Relaxed structures from a DFT study of Li on Zn's site next to N on O's site in ZnO (P63mc)

They can include metastable forms, forms that only their symmetry keeps from distorting, and reference structures, such as a clean host or a free molecule. Many lattices were held, and may come from another functional. Learned potentials proposed many of the starting structures, and made any amorphous part.

A supercell with the defect (1 Li, 1 N, 35 O and 35 Zn atoms, charge -1, net moment 1 μB), relaxed in HSE06:
72
Lattice="1.6177 -8.4059 -5.2115 -1.6177 8.4059 -5.2115 9.7063 0 -5.2115" pbc="T T T"
O 8.085 -0.935 -13.657
Zn 9.702 -1.868 -13.023
Zn 8.091 0.935 -13.031
O 6.472 -1.866 -11.052
O 4.856 0.928 -11.094
O 8.079 0.929 -11.053
O 6.475 3.723 -11.055
O 8.113 -4.633 -11.049
O 9.713 -1.855 -11.043
O 8.086 6.538 -11.042
Zn 6.47 -3.74 -10.429
Zn 9.722 -3.721 -10.417
Zn 1.614 -0.928 -10.415
Zn 4.853 -0.922 -10.399
Zn 8.085 -0.934 -10.419
Zn 3.259 1.852 -10.396
Zn 6.453 1.852 -10.395
Zn 4.857 4.648 -10.42
Zn 8.074 4.67 -10.414
O 8.109 -6.526 -8.454
O 4.851 -0.933 -8.451
O 3.223 -3.73 -8.436
O 6.474 -3.735 -8.448
O 9.717 -3.731 -8.435
O 1.609 -0.936 -8.438
O 8.093 -0.939 -8.441
O 0.007 1.865 -8.436
O 3.243 1.863 -8.448
O 6.466 1.863 -8.448
O 1.622 4.665 -8.438
O 4.854 4.667 -8.442
O 8.081 4.672 -8.437
Li 4.855 0.93 -7.977
Zn 6.472 -7.469 -7.869
Zn 1.61 -4.669 -7.813
Zn 4.851 -4.664 -7.825
Zn 8.089 -4.669 -7.822
Zn 9.707 -1.861 -7.811
Zn 3.261 -1.838 -7.823
Zn 6.441 -1.844 -7.829
Zn 1.66 0.943 -7.82
Zn 8.047 0.941 -7.822
Zn 0.009 3.731 -7.81
Zn 3.248 3.694 -7.822
Zn 6.459 3.693 -7.822
Zn 1.624 6.535 -7.819
Zn 4.848 6.531 -7.819
O 3.247 -7.474 -5.841
O 1.621 -4.675 -5.832
O 4.858 -4.683 -5.844
O 3.221 -1.903 -5.838
O 6.487 -1.907 -5.844
O 1.579 0.943 -5.837
O 8.128 0.934 -5.838
O -0.011 3.743 -5.83
O 3.212 3.773 -5.839
O 1.609 6.55 -5.841
N 4.854 0.937 -5.677
Zn 4.856 -0.941 -5.259
Zn 3.229 1.878 -5.257
Zn 6.481 1.877 -5.258
Zn 1.638 -6.541 -5.203
Zn 3.246 -3.754 -5.205
Zn 1.635 -0.92 -5.216
Zn 8.072 -0.929 -5.218
Zn -0.023 1.872 -5.203
Zn 1.605 4.689 -5.203
O 4.854 -0.952 -3.242
O 1.62 -0.932 -3.232
O -0.009 1.868 -3.225
O 3.218 1.881 -3.241
Zn 1.616 0.941 -2.608

A supercell with the defect (1 Li, 1 N, 35 O and 35 Zn atoms, charge -1, net moment 1 μB), relaxed in PBEsol:
72
Lattice="1.6177 -8.4059 -5.2115 -1.6177 8.4059 -5.2115 9.7063 0 -5.2115" pbc="T T T"
O 8.085 -0.936 -13.66
Zn 9.704 -1.866 -13.021
Zn 8.091 0.934 -13.031
O 6.474 -1.869 -11.054
O 4.856 0.927 -11.099
O 8.079 0.927 -11.056
O 6.475 3.724 -11.057
O 8.116 -4.637 -11.048
O 9.716 -1.853 -11.043
O 8.086 6.54 -11.043
Zn 6.471 -3.744 -10.43
Zn 9.724 -3.72 -10.415
Zn 1.615 -0.928 -10.412
Zn 4.855 -0.923 -10.4
Zn 8.086 -0.935 -10.417
Zn 3.257 1.852 -10.398
Zn 6.453 1.852 -10.398
Zn 4.856 4.648 -10.417
Zn 8.073 4.672 -10.412
O 8.11 -6.525 -8.459
O 6.474 -3.736 -8.45
O 4.853 -0.937 -8.455
O 3.236 1.865 -8.454
O 6.47 1.865 -8.454
O 3.221 -3.73 -8.437
O 9.717 -3.73 -8.436
O 1.611 -0.934 -8.437
O 8.092 -0.939 -8.44
O 0.005 1.866 -8.437
O 1.621 4.666 -8.438
O 4.854 4.664 -8.441
O 8.08 4.675 -8.437
Li 4.854 0.932 -7.953
Zn 6.471 -7.47 -7.872
Zn 1.609 -4.67 -7.812
Zn 4.849 -4.661 -7.826
Zn 8.089 -4.666 -7.822
Zn 9.708 -1.86 -7.81
Zn 3.264 -1.839 -7.82
Zn 6.44 -1.847 -7.825
Zn 1.658 0.947 -7.818
Zn 8.046 0.943 -7.819
Zn 0.008 3.73 -7.808
Zn 3.245 3.692 -7.819
Zn 6.462 3.692 -7.818
Zn 1.623 6.534 -7.818
Zn 4.851 6.528 -7.818
O 3.246 -7.475 -5.845
O 1.623 -4.674 -5.833
O 4.859 -4.684 -5.848
O 3.228 -1.901 -5.837
O 6.483 -1.907 -5.842
O 1.581 0.947 -5.836
O 8.126 0.937 -5.838
O -0.012 3.743 -5.83
O 3.21 3.769 -5.837
O 1.609 6.549 -5.842
N 4.855 0.938 -5.682
Zn 4.857 -0.918 -5.256
Zn 3.247 1.866 -5.258
Zn 6.463 1.866 -5.259
Zn 1.637 -6.54 -5.202
Zn 3.249 -3.753 -5.203
Zn 1.64 -0.918 -5.217
Zn 8.07 -0.928 -5.219
Zn -0.024 1.872 -5.201
Zn 1.604 4.688 -5.201
O 4.855 -0.957 -3.244
O 1.621 -0.932 -3.235
O -0.01 1.868 -3.226
O 3.215 1.883 -3.247
Zn 1.614 0.94 -2.609

A supercell with the defect (1 Li, 1 N, 35 O and 35 Zn atoms, charge -1, net moment 1 μB), relaxed in RPBE:
72
Lattice="1.6177 -8.4059 -5.2115 -1.6177 8.4059 -5.2115 9.7063 0 -5.2115" pbc="T T T"
O 8.083 -0.933 -13.656
Zn 9.7 -1.87 -13.02
Zn 8.087 0.94 -13.034
O 6.466 -1.863 -11.052
O 4.856 0.926 -11.116
O 8.071 0.933 -11.055
O 6.474 3.712 -11.057
O 8.116 -4.63 -11.046
O 9.716 -1.851 -11.04
O 8.085 6.54 -11.04
Zn 6.469 -3.74 -10.431
Zn 9.727 -3.718 -10.41
Zn 1.615 -0.927 -10.415
Zn 4.854 -0.911 -10.384
Zn 8.084 -0.933 -10.42
Zn 3.269 1.842 -10.381
Zn 6.441 1.845 -10.381
Zn 4.856 4.641 -10.417
Zn 8.067 4.67 -10.412
O 8.108 -6.524 -8.481
O 3.223 -3.723 -8.432
O 6.471 -3.729 -8.448
O 9.718 -3.732 -8.43
O 1.608 -0.938 -8.438
O 4.852 -0.895 -8.434
O 8.093 -0.938 -8.442
O 3.273 1.841 -8.432
O 6.433 1.844 -8.432
O 0.013 1.863 -8.432
O 1.629 4.66 -8.434
O 4.853 4.666 -8.44
O 8.072 4.668 -8.434
Zn 6.471 -7.468 -7.886
Li 4.854 0.93 -7.905
Zn 1.609 -4.666 -7.81
Zn 4.849 -4.666 -7.828
Zn 8.086 -4.669 -7.825
Zn 9.709 -1.859 -7.808
Zn 3.268 -1.829 -7.82
Zn 6.436 -1.838 -7.829
Zn 1.668 0.942 -7.818
Zn 8.037 0.942 -7.82
Zn 0.012 3.73 -7.805
Zn 3.252 3.681 -7.819
Zn 6.454 3.683 -7.818
Zn 1.632 6.534 -7.82
Zn 4.844 6.533 -7.819
O 3.255 -7.471 -5.844
O 1.624 -4.674 -5.83
O 4.86 -4.697 -5.847
O 3.226 -1.906 -5.836
O 6.486 -1.913 -5.844
O 1.575 0.947 -5.835
O 8.13 0.937 -5.837
O -0.012 3.746 -5.825
O 3.209 3.773 -5.836
O 1.617 6.555 -5.841
N 4.855 0.938 -5.742
Zn 4.859 -0.916 -5.281
Zn 3.248 1.865 -5.28
Zn 6.461 1.867 -5.282
Zn 1.643 -6.54 -5.199
Zn 3.255 -3.758 -5.201
Zn 1.643 -0.918 -5.215
Zn 8.068 -0.927 -5.217
Zn -0.029 1.874 -5.199
Zn 1.603 4.693 -5.198
O 4.855 -0.951 -3.268
O 3.215 1.883 -3.268
O 1.624 -0.933 -3.23
O -0.016 1.867 -3.221
Zn 1.617 0.943 -2.611

A supercell with the defect (1 Li, 1 N, 35 O and 35 Zn atoms, charge -1, net moment 1 μB), relaxed in r2SCAN:
72
Lattice="1.6177 -8.4059 -5.2115 -1.6177 8.4059 -5.2115 9.7063 0 -5.2115" pbc="T T T"
O 8.086 -0.935 -13.658
Zn 9.703 -1.867 -13.023
Zn 8.088 0.935 -13.032
O 6.47 -1.866 -11.054
O 4.856 0.928 -11.098
O 8.074 0.928 -11.055
O 6.475 3.721 -11.057
O 8.114 -4.635 -11.047
O 9.713 -1.855 -11.044
O 8.087 6.539 -11.043
Zn 6.47 -3.742 -10.43
Zn 9.724 -3.721 -10.415
Zn 1.617 -0.927 -10.415
Zn 4.853 -0.919 -10.395
Zn 8.084 -0.935 -10.418
Zn 3.26 1.851 -10.394
Zn 6.45 1.852 -10.391
Zn 4.856 4.644 -10.418
Zn 8.072 4.671 -10.414
O 8.108 -6.526 -8.461
O 3.222 -3.73 -8.436
O 6.476 -3.735 -8.449
O 9.718 -3.731 -8.435
O 1.611 -0.935 -8.439
O 4.853 -0.932 -8.449
O 8.095 -0.939 -8.44
O 0.006 1.865 -8.435
O 3.24 1.865 -8.448
O 6.466 1.864 -8.446
O 1.623 4.666 -8.438
O 4.855 4.667 -8.44
O 8.081 4.673 -8.437
Li 4.851 0.933 -7.951
Zn 6.471 -7.468 -7.869
Zn 1.609 -4.67 -7.813
Zn 4.851 -4.662 -7.828
Zn 8.089 -4.669 -7.823
Zn 9.709 -1.861 -7.81
Zn 3.262 -1.838 -7.82
Zn 6.442 -1.845 -7.828
Zn 1.658 0.944 -7.818
Zn 8.048 0.942 -7.819
Zn 0.01 3.73 -7.81
Zn 3.247 3.695 -7.819
Zn 6.461 3.694 -7.818
Zn 1.626 6.536 -7.821
Zn 4.849 6.533 -7.819
O 3.249 -7.473 -5.845
O 1.622 -4.676 -5.833
O 4.858 -4.686 -5.848
O 3.222 -1.904 -5.837
O 6.487 -1.91 -5.843
O 1.578 0.945 -5.836
O 8.128 0.936 -5.837
O -0.012 3.743 -5.83
O 3.21 3.771 -5.837
O 1.612 6.551 -5.844
N 4.853 0.936 -5.687
Zn 4.857 -0.934 -5.264
Zn 3.236 1.872 -5.26
Zn 6.472 1.87 -5.261
Zn 1.64 -6.542 -5.201
Zn 3.248 -3.757 -5.204
Zn 1.636 -0.92 -5.217
Zn 8.072 -0.93 -5.219
Zn -0.027 1.871 -5.203
Zn 1.603 4.69 -5.202
O 4.856 -0.951 -3.251
O 1.622 -0.931 -3.233
O -0.009 1.867 -3.226
O 3.218 1.882 -3.248
Zn 1.616 0.942 -2.61
